Relaxed surfaces of Hf4N3 (R3m)

Miller indices refer to the conventional cell with roughly a = 3.2 Å, c = 31.6 Å. A slab's termination, or an adsorbate's site, needn't be the most stable one. Unless it was free, the lattice is the bulk crystal's, which may come from another functional.

A (10-11) slab (16 Hf and 12 N atoms, net moment 1.6 μB), relaxed in r2SCAN with the first 12 atoms held:
28
Lattice="3.1832 0 0 -1.5916 10.5995 0 0 0 26.4385" pbc="T T F"
N 0 6.94 11.039
N 0 4.173 11.28
Hf 1.592 8.319 11.841
Hf 1.592 2.994 12.305
N 0 9.62 12.65
Hf 0 5.687 12.993
Hf 0 0.48 13.446
N 1.592 7.179 13.785
N 1.592 4.412 14.026
Hf 0 8.558 14.588
Hf 0 3.233 15.051
N 1.592 9.859 15.397
Hf -0.001 5.278 7.718
N 1.591 6.733 8.23
N 1.59 3.926 8.466
Hf 0 7.974 9.176
Hf -0.001 2.837 9.568
N 1.591 9.354 9.837
Hf 1.591 5.453 10.279
Hf 1.592 0.172 10.608
Hf 1.591 5.941 15.812
Hf 1.592 0.761 16.211
N 0 7.447 16.511
N 0 4.614 16.83
Hf 1.591 8.843 17.246
Hf 1.591 3.442 17.715
N 0 10.034 18.209
Hf 0 0.837 18.81

A (10-14) slab (16 Hf and 12 N atoms, net moment 1.7 μB), relaxed in r2SCAN with the first 11 atoms held:
28
Lattice="3.1832 0 0 0 11.181 0 0 0 25.4085" pbc="T T F"
Hf 1.592 9.02 10.944
N 0 4.862 11.419
N 0 10.479 11.409
Hf 1.592 0.908 11.822
Hf 1.592 3.971 12.702
Hf 0 6.751 12.707
N 1.592 8.392 13.109
Hf 0 9.926 13.548
N 1.592 0.204 14.013
N 1.592 5.768 14.022
Hf 0 1.815 14.425
Hf 0 5.116 7.699
N 1.592 6.653 7.818
Hf 0 8.074 8.441
N 1.592 9.619 8.696
N 1.592 4.01 8.757
Hf 0 11.039 9.298
Hf 0 3.057 10.011
Hf 1.592 5.871 10.131
N 0 7.498 10.496
Hf 0 4.826 15.271
Hf 1.592 7.677 15.377
N 0 9.322 15.682
Hf 1.592 10.866 16.068
N 0 1.073 16.704
N 0 6.635 16.689
Hf 1.592 2.627 16.9
Hf 1.592 5.662 17.736

A (10-17) slab (20 Hf and 15 N atoms, net moment 1.3 μB), relaxed in r2SCAN with the first 12 atoms held:
35
Lattice="3.1832 0 0 -1.5916 12.3645 0 0 0 25.859" pbc="T T F"
Hf 1.592 3.444 10.87
N 0 4.969 11.017
Hf 1.592 6.63 11.081
Hf 1.592 9.81 11.296
N 1.592 11.844 12.209
Hf 0 1.597 13.071
N 1.592 3.286 13.118
Hf 0 4.878 13.224
N 1.592 6.403 13.371
Hf 0 8.064 13.435
Hf 0 11.244 13.65
N 1.592 0.914 14.563
N 1.592 9.303 7.651
N 1.592 0.41 8.318
Hf 1.592 11.174 8.47
Hf 0 1.942 8.619
N 1.592 3.51 8.554
Hf 0 8.457 8.63
Hf 0 5.062 8.817
N 0 10.406 9.824
Hf 1.592 0.179 10.745
N 0 1.843 10.74
Hf 1.592 3.026 15.431
N 0 4.73 15.499
Hf 1.592 6.341 15.553
N 0 7.859 15.741
Hf 1.592 9.546 15.795
Hf 0 0.29 16.006
N 0 2.34 16.904
Hf 0 4.559 17.703
N 1.592 6.159 17.851
Hf 0 7.789 17.855
Hf 0 10.877 18.068
Hf 1.592 1.836 18.241
N 1.592 9.307 18.18

A (0001) slab (4 Hf and 3 N atoms, net moment 1 μB), relaxed in r2SCAN with the first 3 atoms held:
7
Lattice="3.1832 0 0 -1.5916 2.7567 0 0 0 22.956" pbc="T T F"
Hf 0 1.838 10.123
N 1.592 0.919 11.541
Hf 0 0 12.845
Hf 0 0 7.546
N 1.592 0.919 8.776
N 0 1.838 14.074
Hf 1.592 0.919 15.4
